Relaxed surfaces of LiTe4Al4Sb2Cs (I-4m2)

Miller indices refer to the conventional cell with roughly a = 4.3 Å, c = 40.9 Å. A slab's termination, or an adsorbate's site, needn't be the most stable one. Unless it was free, the lattice is the bulk crystal's, which may come from another functional.

A (001) slab (8 Al, 2 Cs, 2 Li, 4 Sb and 8 Te atoms), relaxed in r2SCAN+rVV10:
24
Lattice="6.1119 0 0 0 6.1119 0 0 0 36.8791" pbc="T T F"
Cs 1.528 1.528 8.613
Te 4.584 1.528 10.587
Te 1.528 4.584 10.588
Al 3.081 3.08 12.142
Al 6.087 6.088 12.142
Sb 1.528 1.528 13.657
Sb 4.584 4.584 13.714
Al 3.043 0.011 15.228
Al 0.013 3.045 15.228
Te 4.584 1.528 16.773
Te 1.528 4.584 16.777
Li 6.107 0 18.44
Li 3.061 3.056 18.44
Te 1.528 1.528 20.102
Te 4.584 4.584 20.106
Al 0.013 3.067 21.651
Al 3.043 6.101 21.651
Sb 4.584 1.528 23.165
Sb 1.528 4.584 23.222
Al 6.087 0.024 24.737
Al 3.081 3.032 24.737
Te 1.528 1.528 26.292
Te 4.584 4.584 26.292
Cs 1.528 4.584 28.266

A (001) slab (16 Al, 4 Cs, 4 Li, 8 Sb and 16 Te atoms), relaxed in r2SCAN+rVV10 with the first 26 atoms held:
48
Lattice="6.1119 0 0 0 6.1119 0 0 0 57.3782" pbc="T T F"
Li 0 0 18.44
Li 3.056 3.056 18.44
Te 1.528 1.528 20.089
Te 4.584 4.584 20.089
Al 3.056 0 21.658
Al 0 3.056 21.658
Sb 4.584 1.528 23.213
Sb 1.528 4.584 23.213
Al 0 0 24.766
Al 3.056 3.056 24.766
Te 1.528 1.528 26.347
Te 4.584 4.584 26.347
Cs 4.584 1.528 28.689
Cs 1.528 4.584 28.689
Te 1.528 1.528 31.031
Te 4.584 4.584 31.031
Al 3.056 0 32.612
Al 0 3.056 32.612
Sb 4.584 1.528 34.166
Sb 1.528 4.584 34.166
Al 0 0 35.72
Al 3.056 3.056 35.72
Te 1.528 1.528 37.289
Te 4.584 4.584 37.289
Li 3.056 0 38.939
Li 0 3.056 38.939
Cs 1.528 1.528 8.613
Te 4.584 1.528 10.587
Te 1.528 4.584 10.588
Al 3.081 3.08 12.142
Al 6.087 6.088 12.142
Sb 1.528 1.528 13.657
Sb 4.584 4.584 13.714
Al 3.043 0.011 15.228
Al 0.013 3.045 15.228
Te 4.584 1.528 16.773
Te 1.528 4.584 16.777
Te 4.584 1.528 40.601
Te 1.528 4.584 40.605
Al 3.069 3.067 42.15
Al 6.099 6.101 42.15
Sb 1.528 1.528 43.664
Sb 4.584 4.584 43.721
Al 3.031 0.024 45.236
Al 0.025 3.032 45.236
Te 4.584 1.528 46.791
Te 1.528 4.584 46.791
Cs 4.584 4.584 48.765
